Relaxed structures from a DFT study of As on Mo's site at the coherent twin boundary on (112) in Mo (Im-3m)

They can include metastable forms and reference structures, such as a clean host or a free molecule. Learned potentials proposed many of the starting structures, and made any amorphous part.

A guest at one site (AsMo167), relaxed in r2SCAN with the slip held:
168
Lattice="0 -8.9119 0 8.1861 4.4559 0 0 0 36.1514" pbc="T T T"
Mo 0.905 -6.684 1.236
Mo 3.637 -6.684 1.237
Mo 0.907 -2.228 1.236
Mo 3.637 -2.228 1.235
Mo 6.363 -2.228 1.234
Mo 6.362 2.228 1.237
Mo 2.727 -4.457 2.522
Mo 5.458 -4.453 2.522
Mo 2.727 0.001 2.522
Mo 5.458 -0.002 2.522
Mo 8.183 0.001 2.524
Mo 8.183 4.455 2.524
Mo 1.818 -6.684 3.806
Mo 1.827 -2.228 3.815
Mo 4.551 -2.228 3.818
Mo 7.284 -2.228 3.812
Mo 4.551 2.228 3.824
Mo 7.28 2.228 3.81
Mo 0.921 -4.45 5.087
Mo 3.653 -4.458 5.087
Mo 6.38 -4.453 5.099
Mo 0.921 -0.006 5.087
Mo 3.653 0.002 5.087
Mo 6.38 -0.003 5.099
Mo 0.01 -6.684 6.391
Mo 2.732 -6.684 6.356
Mo 0 -2.228 6.382
Mo 2.723 -2.228 6.384
Mo 5.45 -2.228 6.377
Mo 5.469 2.228 6.383
Mo 1.818 -4.457 7.623
Mo 4.548 -4.462 7.633
Mo 7.273 -4.46 7.641
Mo 1.818 0.001 7.623
Mo 4.548 0.006 7.633
Mo 7.273 0.004 7.641
As 0.875 -6.684 8.986
Mo 3.614 -6.684 8.986
Mo 0.898 -2.228 8.986
Mo 3.644 -2.228 8.986
Mo 6.326 -2.228 8.986
Mo 6.353 2.228 8.986
Mo 1.818 -4.457 10.349
Mo 4.548 -4.462 10.339
Mo 7.273 -4.46 10.331
Mo 1.818 0.001 10.349
Mo 4.548 0.006 10.339
Mo 7.273 0.004 10.331
Mo 0.01 -6.684 11.581
Mo 2.732 -6.684 11.616
Mo 0 -2.228 11.59
Mo 2.723 -2.228 11.588
Mo 5.45 -2.228 11.595
Mo 5.469 2.228 11.589
Mo 0.921 -4.45 12.885
Mo 3.653 -4.458 12.885
Mo 6.38 -4.453 12.873
Mo 0.921 -0.006 12.885
Mo 3.653 0.002 12.885
Mo 6.38 -0.003 12.873
Mo 4.551 2.228 14.148
Mo 1.818 -6.684 14.166
Mo 1.827 -2.228 14.157
Mo 4.551 -2.228 14.153
Mo 7.284 -2.228 14.16
Mo 7.28 2.228 14.162
Mo 8.183 0.001 15.448
Mo 8.183 4.455 15.448
Mo 2.727 -4.457 15.45
Mo 5.458 -4.453 15.45
Mo 2.727 0.001 15.45
Mo 5.458 -0.002 15.45
Mo 0.905 -6.684 16.736
Mo 3.637 -6.684 16.735
Mo 0.907 -2.228 16.736
Mo 3.637 -2.228 16.737
Mo 6.363 -2.228 16.738
Mo 6.362 2.228 16.735
Mo 1.817 -4.456 18.02
Mo 4.544 -4.457 18.022
Mo 7.274 -4.455 18.022
Mo 1.817 0 18.02
Mo 4.544 0.001 18.022
Mo 7.274 -0.001 18.022
Mo 2.727 -6.684 19.306
Mo 2.727 -2.228 19.307
Mo 5.456 -2.228 19.306
Mo 8.185 -2.228 19.306
Mo 5.455 2.228 19.308
Mo 8.184 2.228 19.305
Mo 0.909 -4.455 20.593
Mo 3.638 -4.455 20.593
Mo 6.366 -4.456 20.593
Mo 0.909 0 20.593
Mo 3.638 -0.001 20.593
Mo 6.366 0 20.593
Mo 1.814 -6.684 21.884
Mo 1.813 -2.228 21.884
Mo 4.542 -2.228 21.884
Mo 7.271 -2.228 21.884
Mo 4.542 2.228 21.883
Mo 7.271 2.228 21.884
Mo 2.72 -4.457 23.164
Mo 5.448 -4.456 23.164
Mo 8.177 -4.456 23.163
Mo 2.72 0.001 23.164
Mo 5.448 0 23.164
Mo 8.177 0 23.163
Mo 0.917 -6.684 24.452
Mo 3.646 -6.684 24.451
Mo 0.918 -2.228 24.451
Mo 3.646 -2.228 24.45
Mo 6.375 -2.228 24.451
Mo 6.375 2.228 24.451
Mo 1.818 -4.456 25.705
Mo 4.547 -4.455 25.705
Mo 7.275 -4.456 25.705
Mo 1.818 0 25.705
Mo 4.547 0 25.705
Mo 7.275 0 25.705
Mo 0.02 -6.684 27.062
Mo 2.749 -6.684 27.062
Mo 0.019 -2.228 27.062
Mo 2.748 -2.228 27.062
Mo 5.477 -2.228 27.062
Mo 5.478 2.228 27.062
Mo 1.818 -4.456 28.419
Mo 4.547 -4.455 28.418
Mo 7.275 -4.456 28.418
Mo 1.818 0 28.419
Mo 4.547 0 28.418
Mo 7.275 0 28.418
Mo 0.917 -6.684 29.672
Mo 3.646 -6.684 29.672
Mo 0.918 -2.228 29.673
Mo 3.646 -2.228 29.673
Mo 6.375 -2.228 29.672
Mo 6.375 2.228 29.672
Mo 2.72 -4.457 30.96
Mo 5.448 -4.456 30.96
Mo 8.177 -4.456 30.96
Mo 2.72 0.001 30.96
Mo 5.448 0 30.96
Mo 8.177 0 30.96
Mo 1.814 -6.684 32.239
Mo 1.813 -2.228 32.239
Mo 4.542 -2.228 32.24
Mo 7.271 -2.228 32.24
Mo 4.542 2.228 32.24
Mo 7.271 2.228 32.239
Mo 0.909 -4.455 33.53
Mo 3.638 -4.455 33.53
Mo 6.366 -4.456 33.53
Mo 0.909 0 33.53
Mo 3.638 -0.001 33.53
Mo 6.366 0 33.53
Mo 2.727 -6.684 34.817
Mo 2.727 -2.228 34.817
Mo 5.456 -2.228 34.818
Mo 8.185 -2.228 34.818
Mo 5.455 2.228 34.816
Mo 8.184 2.228 34.818
Mo 1.817 -4.456 36.103
Mo 4.544 -4.457 36.101
Mo 7.274 -4.455 36.102
Mo 1.817 0 36.103
Mo 4.544 0.001 36.101
Mo 7.274 -0.001 36.102

A guest at one site (AsMo167), relaxed in r2SCAN with the slip held:
168
Lattice="0 -8.9119 0 8.1861 4.4559 0 0 0 36.1514" pbc="T T T"
Mo 0.907 -6.684 1.239
Mo 3.639 -6.686 1.238
Mo 0.907 -2.228 1.239
Mo 3.639 -2.226 1.238
Mo 6.37 -2.228 1.241
Mo 6.37 2.228 1.241
Mo 2.73 -4.456 2.526
Mo 5.456 -4.456 2.528
Mo 0.004 0 2.521
Mo 2.726 0 2.514
Mo 5.449 0 2.543
Mo 8.185 0 2.523
Mo 1.827 -6.675 3.813
Mo 1.827 -2.237 3.813
Mo 4.557 -2.224 3.812
Mo 7.279 -2.226 3.816
Mo 4.557 2.224 3.812
Mo 7.279 2.226 3.816
Mo 0.917 -4.456 5.093
Mo 3.652 -4.456 5.091
Mo 6.366 -4.456 5.088
Mo 0.91 0 5.076
Mo 3.646 0 5.104
Mo 6.405 0 5.109
Mo 2.731 -6.67 6.373
Mo 2.731 -2.242 6.373
Mo 5.451 -2.224 6.383
Mo 8.181 -2.245 6.396
Mo 5.451 2.224 6.383
Mo 8.181 2.245 6.396
Mo 1.821 -4.456 7.622
Mo 4.576 -4.456 7.625
Mo 7.251 -4.456 7.628
As 1.836 0 7.587
Mo 4.562 0 7.635
Mo 7.279 0 7.638
Mo 0.888 -6.682 8.99
Mo 3.637 -6.66 8.988
Mo 3.637 -2.252 8.988
Mo 0.888 -2.229 8.99
Mo 6.353 -2.224 9
Mo 6.353 2.224 9
Mo 1.807 -4.456 10.331
Mo 4.534 -4.456 10.33
Mo 1.829 0 10.27
Mo 4.574 0 10.347
Mo 7.3 0 10.343
Mo 7.265 -4.456 10.362
Mo 2.728 -6.689 11.596
Mo 2.728 -2.223 11.596
Mo 5.456 -2.225 11.601
Mo 8.184 -2.233 11.588
Mo 5.456 2.225 11.601
Mo 8.184 2.233 11.588
Mo 0.922 -4.456 12.877
Mo 3.641 -4.456 12.868
Mo 6.369 -4.456 12.884
Mo 0.92 0 12.858
Mo 3.637 0 12.862
Mo 6.38 0 12.883
Mo 1.825 -6.684 14.155
Mo 1.825 -2.227 14.155
Mo 4.554 -2.224 14.161
Mo 7.284 -2.231 14.159
Mo 4.554 2.224 14.161
Mo 7.284 2.231 14.159
Mo 2.728 -4.456 15.449
Mo 5.454 -4.456 15.446
Mo 0 0 15.45
Mo 2.723 0 15.447
Mo 5.453 0 15.443
Mo 8.185 0 15.45
Mo 0.908 -6.684 16.736
Mo 3.637 -6.685 16.734
Mo 0.908 -2.228 16.736
Mo 3.637 -2.227 16.734
Mo 6.367 -2.227 16.738
Mo 6.367 2.227 16.738
Mo 1.819 -4.456 18.02
Mo 4.548 -4.456 18.021
Mo 7.275 -4.456 18.019
Mo 1.82 0 18.019
Mo 4.546 0 18.02
Mo 7.274 0 18.02
Mo 0.001 -6.684 19.306
Mo 2.729 -6.684 19.305
Mo 0.001 -2.228 19.306
Mo 2.729 -2.228 19.305
Mo 5.457 -2.229 19.305
Mo 5.457 2.229 19.305
Mo 0.909 -4.456 20.592
Mo 3.638 -4.456 20.592
Mo 6.368 -4.456 20.593
Mo 0.91 0 20.592
Mo 3.64 0 20.592
Mo 6.368 0 20.593
Mo 1.815 -6.684 21.884
Mo 1.815 -2.228 21.884
Mo 4.543 -2.228 21.883
Mo 7.271 -2.228 21.883
Mo 4.543 2.228 21.883
Mo 7.271 2.228 21.883
Mo 2.719 -4.456 23.163
Mo 5.448 -4.456 23.162
Mo 8.177 -4.456 23.163
Mo 2.719 0 23.163
Mo 5.448 0 23.163
Mo 8.177 0 23.163
Mo 0.915 -6.684 24.45
Mo 3.645 -6.684 24.451
Mo 0.915 -2.228 24.45
Mo 3.645 -2.228 24.451
Mo 6.373 -2.228 24.451
Mo 6.373 2.228 24.451
Mo 1.816 -4.456 25.705
Mo 4.544 -4.456 25.705
Mo 7.273 -4.456 25.705
Mo 1.816 0 25.705
Mo 4.544 0 25.705
Mo 7.273 0 25.706
Mo 0.012 -6.684 27.061
Mo 2.74 -6.684 27.062
Mo 0.012 -2.228 27.061
Mo 2.74 -2.228 27.062
Mo 5.471 -2.228 27.062
Mo 5.471 2.228 27.062
Mo 1.813 -4.456 28.418
Mo 4.542 -4.456 28.419
Mo 7.27 -4.456 28.418
Mo 1.812 0 28.42
Mo 4.544 0 28.418
Mo 7.27 0 28.42
Mo 0.914 -6.684 29.674
Mo 3.643 -6.684 29.673
Mo 0.914 -2.228 29.674
Mo 3.643 -2.228 29.673
Mo 6.372 -2.229 29.674
Mo 6.372 2.229 29.674
Mo 2.718 -4.456 30.962
Mo 5.446 -4.456 30.961
Mo 8.176 -4.456 30.963
Mo 2.719 0 30.96
Mo 5.446 0 30.962
Mo 8.176 0 30.961
Mo 1.814 -6.683 32.241
Mo 1.814 -2.229 32.241
Mo 4.543 -2.229 32.242
Mo 7.27 -2.228 32.24
Mo 4.543 2.229 32.242
Mo 7.27 2.228 32.24
Mo 0.908 -4.456 33.533
Mo 3.638 -4.456 33.53
Mo 6.368 -4.456 33.532
Mo 0.91 0 33.529
Mo 3.637 0 33.532
Mo 6.367 0 33.531
Mo 0 -6.684 34.819
Mo 2.728 -6.685 34.82
Mo 0 -2.228 34.819
Mo 2.728 -2.227 34.82
Mo 5.455 -2.227 34.817
Mo 5.455 2.227 34.817
Mo 1.82 -4.456 36.104
Mo 4.548 -4.456 36.105
Mo 7.274 -4.456 36.101
Mo 1.82 0 36.109
Mo 4.549 0 36.105
Mo 7.272 0 36.107

A guest at one site (AsMo167), relaxed in r2SCAN with the slip held:
168
Lattice="0 -8.9119 0 8.1861 4.4559 0 0 0 36.1514" pbc="T T T"
Mo 0.908 -6.684 1.228
Mo 0.91 -2.228 1.239
Mo 3.635 -2.228 1.244
Mo 6.369 -2.228 1.244
Mo 6.365 2.228 1.235
Mo 3.628 -6.684 1.254
Mo 2.735 -4.461 2.516
Mo 5.455 -4.459 2.521
Mo 0.003 -4.446 2.518
Mo 0.003 -0.01 2.518
Mo 2.735 0.005 2.516
Mo 5.455 0.004 2.521
Mo 1.822 -6.684 3.824
Mo 1.828 -2.228 3.818
Mo 4.544 -2.228 3.814
Mo 7.275 -2.228 3.783
Mo 4.579 2.228 3.825
Mo 7.275 2.228 3.811
Mo 3.65 -4.453 5.091
Mo 0.93 -4.432 5.07
Mo 6.382 -4.446 5.1
Mo 0.93 -0.023 5.07
Mo 3.65 -0.003 5.091
Mo 6.382 -0.01 5.1
Mo 2.75 -6.684 6.368
Mo 2.724 -2.228 6.38
Mo 5.434 -2.228 6.378
As 8.183 -2.228 6.384
Mo 5.445 2.228 6.385
Mo 8.177 2.228 6.378
Mo 1.815 -4.464 7.618
Mo 4.551 -4.457 7.64
Mo 7.268 -4.473 7.633
Mo 1.815 0.008 7.618
Mo 4.551 0.001 7.64
Mo 7.268 0.017 7.633
Mo 0.911 -6.684 8.98
Mo 3.63 -6.684 8.994
Mo 0.905 -2.228 8.99
Mo 3.601 -2.228 8.979
Mo 6.331 -2.228 9.002
Mo 6.361 2.228 8.978
Mo 1.825 -4.458 10.339
Mo 4.548 -4.465 10.346
Mo 7.284 -4.454 10.336
Mo 1.825 0.002 10.339
Mo 4.548 0.009 10.346
Mo 7.284 -0.002 10.336
Mo 2.716 -6.684 11.594
Mo 2.722 -2.228 11.596
Mo 5.459 -2.228 11.571
Mo 8.184 -2.228 11.59
Mo 5.454 2.228 11.598
Mo 8.176 2.228 11.586
Mo 0.919 -4.456 12.879
Mo 3.65 -4.453 12.881
Mo 6.379 -4.453 12.878
Mo 0.919 0 12.879
Mo 3.65 -0.003 12.881
Mo 6.379 -0.003 12.878
Mo 1.822 -6.684 14.159
Mo 1.822 -2.228 14.16
Mo 4.551 -2.228 14.164
Mo 7.278 -2.228 14.156
Mo 4.55 2.228 14.159
Mo 7.281 2.228 14.16
Mo 2.727 -4.457 15.451
Mo 5.456 -4.456 15.451
Mo 8.183 -4.456 15.452
Mo 2.727 0.001 15.451
Mo 5.456 0 15.451
Mo 8.183 0 15.452
Mo 0.907 -6.684 16.737
Mo 3.637 -6.684 16.737
Mo 0.908 -2.228 16.737
Mo 3.637 -2.228 16.735
Mo 6.366 -2.228 16.737
Mo 6.364 2.228 16.737
Mo 1.819 -4.455 18.022
Mo 4.547 -4.456 18.022
Mo 7.276 -4.456 18.022
Mo 1.819 -0.001 18.022
Mo 4.547 0 18.022
Mo 7.276 0 18.022
Mo 0 -6.684 19.306
Mo 2.728 -6.684 19.307
Mo 0 -2.228 19.306
Mo 2.728 -2.228 19.308
Mo 5.456 -2.228 19.306
Mo 5.457 2.228 19.306
Mo 0.91 -4.456 20.593
Mo 3.639 -4.456 20.594
Mo 6.367 -4.456 20.594
Mo 0.91 0 20.593
Mo 3.639 0 20.594
Mo 6.367 0 20.594
Mo 1.814 -6.684 21.884
Mo 1.814 -2.228 21.883
Mo 4.543 -2.228 21.885
Mo 7.271 -2.228 21.885
Mo 4.543 2.228 21.885
Mo 7.271 2.228 21.884
Mo 2.72 -4.456 23.164
Mo 5.449 -4.456 23.164
Mo 8.177 -4.456 23.164
Mo 2.72 0 23.164
Mo 5.449 0 23.164
Mo 8.177 0 23.164
Mo 0.917 -6.684 24.451
Mo 3.645 -6.684 24.451
Mo 0.917 -2.228 24.451
Mo 3.645 -2.228 24.45
Mo 6.374 -2.228 24.451
Mo 6.374 2.228 24.451
Mo 1.817 -4.456 25.705
Mo 4.545 -4.456 25.705
Mo 7.275 -4.456 25.706
Mo 1.817 0 25.705
Mo 4.545 0 25.705
Mo 7.275 0 25.706
Mo 0.014 -6.684 27.062
Mo 2.744 -6.684 27.062
Mo 0.016 -2.228 27.062
Mo 2.744 -2.228 27.061
Mo 5.472 -2.228 27.061
Mo 5.473 2.228 27.063
Mo 1.815 -4.457 28.417
Mo 4.544 -4.455 28.419
Mo 7.272 -4.455 28.419
Mo 1.815 0.001 28.417
Mo 4.544 -0.001 28.419
Mo 7.272 -0.001 28.419
Mo 0.917 -6.684 29.674
Mo 3.645 -6.684 29.674
Mo 0.915 -2.228 29.673
Mo 3.643 -2.228 29.673
Mo 6.373 -2.228 29.675
Mo 6.373 2.228 29.673
Mo 2.72 -4.455 30.961
Mo 5.447 -4.456 30.96
Mo 8.177 -4.457 30.959
Mo 2.72 -0.001 30.961
Mo 5.447 0 30.96
Mo 8.177 0.001 30.959
Mo 1.813 -6.684 32.24
Mo 1.813 -2.228 32.24
Mo 4.544 -2.228 32.243
Mo 7.271 -2.228 32.237
Mo 4.542 2.228 32.24
Mo 7.269 2.228 32.241
Mo 0.909 -4.457 33.531
Mo 3.636 -4.457 33.529
Mo 6.368 -4.456 33.529
Mo 0.909 0.001 33.531
Mo 3.636 0.001 33.529
Mo 6.368 0 33.529
Mo 2.729 -6.684 34.82
Mo 0.001 -2.228 34.819
Mo 2.73 -2.228 34.817
Mo 5.454 -2.228 34.814
Mo 8.184 -2.228 34.822
Mo 5.452 2.228 34.821
Mo 1.82 -4.458 36.102
Mo 4.552 -4.455 36.103
Mo 7.275 -4.454 36.105
Mo 1.82 0.002 36.102
Mo 4.552 -0.001 36.103
Mo 7.275 -0.002 36.105

A guest at one site (AsMo167), relaxed in r2SCAN with the slip held:
168
Lattice="0 -8.9119 0 8.1861 4.4559 0 0 0 36.1514" pbc="T T T"
As 0.909 -6.684 1.231
Mo 3.66 -6.684 1.232
Mo 0.909 -2.228 1.235
Mo 3.644 -2.228 1.231
Mo 6.347 -2.228 1.232
Mo 6.36 2.228 1.234
Mo 2.726 -4.466 2.515
Mo 5.456 -4.458 2.521
Mo 2.726 0.01 2.515
Mo 5.456 0.002 2.521
Mo 8.174 0.022 2.526
Mo 8.174 4.434 2.526
Mo 1.826 -6.684 3.822
Mo 1.827 -2.228 3.809
Mo 4.526 -2.228 3.795
Mo 7.284 -2.228 3.799
Mo 4.562 2.228 3.81
Mo 7.279 2.228 3.802
Mo 3.647 -4.453 5.088
Mo 6.372 -4.451 5.088
Mo 0.916 -4.45 5.088
Mo 0.916 -0.006 5.088
Mo 3.647 -0.003 5.088
Mo 6.372 -0.005 5.088
Mo 2.721 -6.684 6.366
Mo 2.723 -2.228 6.373
Mo 5.46 -2.228 6.354
Mo 8.179 -2.228 6.377
Mo 5.454 2.228 6.365
Mo 8.178 2.228 6.369
Mo 1.823 -4.459 7.625
Mo 4.55 -4.456 7.623
Mo 7.279 -4.454 7.628
Mo 1.823 0.003 7.625
Mo 4.55 0 7.623
Mo 7.279 -0.001 7.628
Mo 0.9 -6.684 8.981
Mo 3.63 -6.684 8.986
Mo 0.897 -2.228 8.984
Mo 3.629 -2.228 8.977
Mo 6.356 -2.228 8.98
Mo 6.355 2.228 8.985
Mo 1.824 -4.454 10.34
Mo 4.553 -4.456 10.342
Mo 7.281 -4.456 10.341
Mo 1.824 -0.002 10.34
Mo 4.553 0 10.342
Mo 7.281 0 10.341
Mo 2.722 -6.684 11.592
Mo 2.724 -2.228 11.593
Mo 5.451 -2.228 11.593
Mo 8.18 -2.228 11.594
Mo 5.452 2.228 11.594
Mo 8.181 2.228 11.594
Mo 0.92 -4.455 12.881
Mo 3.649 -4.456 12.88
Mo 6.377 -4.456 12.882
Mo 0.92 0 12.881
Mo 3.649 0 12.88
Mo 6.377 0 12.882
Mo 1.824 -6.684 14.16
Mo 1.825 -2.228 14.16
Mo 4.553 -2.228 14.16
Mo 7.282 -2.228 14.16
Mo 4.553 2.228 14.16
Mo 7.282 2.228 14.16
Mo 0 -4.456 15.452
Mo 2.728 -4.456 15.452
Mo 5.456 -4.456 15.451
Mo 0 0 15.452
Mo 2.728 0 15.452
Mo 5.456 0 15.451
Mo 0.909 -6.684 16.739
Mo 3.638 -6.684 16.739
Mo 0.909 -2.228 16.739
Mo 3.637 -2.228 16.739
Mo 6.366 -2.228 16.738
Mo 6.367 2.228 16.738
Mo 1.819 -4.456 18.023
Mo 4.548 -4.456 18.023
Mo 7.277 -4.456 18.023
Mo 1.819 0 18.023
Mo 4.548 0 18.023
Mo 7.277 0 18.023
Mo 0.001 -6.684 19.308
Mo 2.729 -6.684 19.308
Mo 0.001 -2.228 19.308
Mo 2.73 -2.228 19.308
Mo 5.458 -2.228 19.308
Mo 5.458 2.228 19.308
Mo 0.911 -4.456 20.595
Mo 3.639 -4.456 20.595
Mo 6.368 -4.456 20.595
Mo 0.911 0 20.595
Mo 3.639 0 20.595
Mo 6.368 0 20.595
Mo 1.814 -6.684 21.886
Mo 1.814 -2.228 21.886
Mo 4.543 -2.228 21.886
Mo 7.272 -2.228 21.886
Mo 4.543 2.228 21.886
Mo 7.272 2.228 21.887
Mo 2.719 -4.456 23.166
Mo 5.447 -4.456 23.165
Mo 8.176 -4.456 23.166
Mo 2.719 0 23.166
Mo 5.447 0 23.165
Mo 8.176 0 23.166
Mo 0.914 -6.684 24.454
Mo 3.643 -6.684 24.453
Mo 0.914 -2.228 24.454
Mo 3.643 -2.228 24.453
Mo 6.372 -2.228 24.454
Mo 6.372 2.228 24.453
Mo 1.814 -4.455 25.708
Mo 4.542 -4.456 25.707
Mo 7.27 -4.456 25.707
Mo 1.814 -0.001 25.708
Mo 4.542 0 25.707
Mo 7.27 0 25.707
Mo 0.01 -6.684 27.063
Mo 2.737 -6.684 27.063
Mo 0.01 -2.228 27.066
Mo 2.741 -2.228 27.064
Mo 5.469 -2.228 27.066
Mo 5.467 2.228 27.064
Mo 1.814 -4.457 28.421
Mo 4.543 -4.458 28.417
Mo 7.273 -4.456 28.42
Mo 1.814 0.001 28.421
Mo 4.543 0.002 28.417
Mo 7.273 0 28.42
Mo 0.914 -6.684 29.679
Mo 3.645 -6.684 29.678
Mo 0.917 -2.228 29.677
Mo 3.646 -2.228 29.675
Mo 6.371 -2.228 29.672
Mo 6.37 2.228 29.679
Mo 2.722 -4.458 30.962
Mo 5.452 -4.455 30.965
Mo 8.177 -4.455 30.964
Mo 2.722 0.002 30.962
Mo 5.452 -0.001 30.965
Mo 8.177 -0.001 30.964
Mo 1.814 -6.684 32.235
Mo 1.817 -2.228 32.246
Mo 4.541 -2.228 32.249
Mo 7.275 -2.228 32.248
Mo 7.273 2.228 32.242
Mo 4.536 2.228 32.258
Mo 3.644 -4.46 33.528
Mo 6.368 -4.459 33.529
Mo 0.914 -4.45 33.53
Mo 0.914 -0.006 33.53
Mo 3.644 0.004 33.528
Mo 6.368 0.003 33.529
Mo 2.726 -6.684 34.826
Mo 2.73 -2.228 34.825
Mo 5.449 -2.228 34.816
Mo 8.182 -2.228 34.8
Mo 5.483 2.228 34.829
Mo 8.183 2.228 34.816
Mo 4.549 -4.454 36.098
Mo 1.829 -4.435 36.092
Mo 7.28 -4.447 36.106
Mo 1.829 -0.021 36.092
Mo 4.549 -0.002 36.098
Mo 7.28 -0.008 36.106

A guest at one site (AsMo167), relaxed in r2SCAN with the slip held:
168
Lattice="0 -8.9119 0 8.1861 4.4559 0 0 0 36.1514" pbc="T T T"
Mo 0.898 -6.662 1.242
Mo 3.634 -6.693 1.228
Mo 0.898 -2.25 1.242
Mo 3.634 -2.218 1.228
Mo 6.365 -2.226 1.233
Mo 6.365 2.226 1.233
Mo 2.731 -4.456 2.519
Mo 5.429 -4.456 2.505
Mo 0.001 0 2.51
Mo 2.729 0 2.534
Mo 5.464 0 2.519
Mo 8.183 0 2.511
Mo 1.819 -6.678 3.808
Mo 1.819 -2.233 3.808
Mo 4.552 -2.23 3.809
Mo 7.274 -2.232 3.81
Mo 4.552 2.23 3.809
Mo 7.274 2.232 3.81
Mo 0.914 -4.456 5.081
Mo 3.644 -4.456 5.084
Mo 6.383 -4.456 5.069
Mo 0.918 0 5.09
Mo 3.646 0 5.078
Mo 6.376 0 5.079
Mo 2.721 -6.685 6.371
Mo 2.721 -2.227 6.371
Mo 5.446 -2.229 6.37
Mo 8.177 -2.23 6.373
Mo 5.446 2.229 6.37
Mo 8.177 2.23 6.373
Mo 1.82 -4.456 7.626
Mo 4.555 -4.456 7.623
Mo 7.279 -4.456 7.625
Mo 1.826 0 7.62
Mo 4.551 0 7.631
Mo 7.275 0 7.628
Mo 0.9 -6.685 8.984
Mo 3.628 -6.683 8.985
Mo 0.9 -2.227 8.984
Mo 3.628 -2.229 8.985
Mo 6.358 -2.228 8.986
Mo 6.358 2.228 8.986
Mo 1.828 -4.456 10.342
Mo 4.555 -4.456 10.339
Mo 7.283 -4.456 10.341
Mo 1.827 0 10.34
Mo 4.557 0 10.34
Mo 7.287 0 10.342
Mo 2.726 -6.685 11.594
Mo 2.726 -2.227 11.594
Mo 5.454 -2.228 11.595
Mo 8.182 -2.227 11.594
Mo 5.454 2.228 11.595
Mo 8.182 2.227 11.594
Mo 0.922 -4.456 12.882
Mo 3.65 -4.456 12.882
Mo 6.379 -4.456 12.881
Mo 0.921 0 12.881
Mo 3.65 0 12.882
Mo 6.378 0 12.882
Mo 1.825 -6.684 14.161
Mo 1.825 -2.228 14.161
Mo 4.554 -2.228 14.161
Mo 7.283 -2.228 14.161
Mo 4.554 2.228 14.161
Mo 7.283 2.228 14.161
Mo 0 -4.456 15.452
Mo 2.728 -4.456 15.452
Mo 5.457 -4.456 15.452
Mo 0 0 15.452
Mo 2.728 0 15.452
Mo 5.457 0 15.452
Mo 0.909 -6.684 16.739
Mo 3.638 -6.684 16.739
Mo 0.909 -2.228 16.739
Mo 3.638 -2.228 16.739
Mo 6.367 -2.228 16.739
Mo 6.367 2.228 16.739
Mo 1.819 -4.456 18.024
Mo 4.548 -4.456 18.024
Mo 7.276 -4.456 18.024
Mo 1.819 0 18.024
Mo 4.548 0 18.024
Mo 7.277 0 18.024
Mo 0 -6.684 19.309
Mo 2.729 -6.684 19.308
Mo 0 -2.228 19.309
Mo 2.729 -2.228 19.308
Mo 5.457 -2.228 19.308
Mo 5.457 2.228 19.308
Mo 0.91 -4.456 20.595
Mo 3.639 -4.456 20.596
Mo 6.367 -4.456 20.596
Mo 0.91 0 20.595
Mo 3.639 0 20.596
Mo 6.368 0 20.595
Mo 1.813 -6.684 21.887
Mo 1.813 -2.228 21.887
Mo 4.542 -2.228 21.886
Mo 7.27 -2.228 21.886
Mo 4.542 2.228 21.886
Mo 7.27 2.228 21.886
Mo 2.717 -4.456 23.165
Mo 5.446 -4.456 23.165
Mo 8.175 -4.456 23.166
Mo 2.717 0 23.166
Mo 5.446 0 23.166
Mo 8.174 0 23.166
Mo 0.912 -6.685 24.454
Mo 3.642 -6.683 24.453
Mo 0.912 -2.227 24.454
Mo 3.642 -2.228 24.453
Mo 6.37 -2.228 24.453
Mo 6.37 2.228 24.453
Mo 1.81 -4.456 25.706
Mo 4.537 -4.456 25.706
Mo 7.267 -4.456 25.707
Mo 1.811 0 25.708
Mo 4.541 0 25.707
Mo 7.27 0 25.708
Mo 0.01 -6.683 27.063
Mo 2.739 -6.685 27.064
Mo 0.01 -2.229 27.063
Mo 2.739 -2.227 27.064
Mo 5.466 -2.228 27.062
Mo 5.466 2.228 27.062
Mo 1.818 -4.456 28.421
Mo 4.549 -4.456 28.419
Mo 7.274 -4.456 28.416
Mo 1.812 0 28.428
Mo 4.545 0 28.423
Mo 7.269 0 28.425
Mo 0.917 -6.685 29.677
Mo 3.647 -6.686 29.674
Mo 0.917 -2.227 29.677
Mo 3.647 -2.226 29.674
Mo 6.379 -2.227 29.678
Mo 6.379 2.227 29.678
Mo 2.724 -4.456 30.966
Mo 5.448 -4.456 30.969
Mo 8.178 -4.456 30.969
Mo 2.721 0 30.958
Mo 5.441 0 30.978
Mo 8.18 0 30.963
Mo 1.82 -6.678 32.239
Mo 1.82 -2.233 32.239
Mo 4.55 -2.224 32.238
Mo 7.272 -2.226 32.239
Mo 4.55 2.224 32.238
Mo 7.272 2.226 32.239
Mo 0.907 -4.456 33.529
Mo 3.641 -4.456 33.537
Mo 6.36 -4.456 33.529
Mo 0.909 0 33.514
Mo 3.637 0 33.538
Mo 6.395 0 33.543
Mo 0.004 -6.693 34.82
Mo 2.74 -6.662 34.806
Mo 0.004 -2.218 34.82
Mo 2.74 -2.25 34.806
Mo 5.459 -2.23 34.814
Mo 5.459 2.23 34.814
Mo 1.819 -4.456 36.1
Mo 4.553 -4.456 36.098
Mo 7.257 -4.456 36.101
As 1.819 0 36.1
Mo 4.568 0 36.098
Mo 7.271 0 36.101
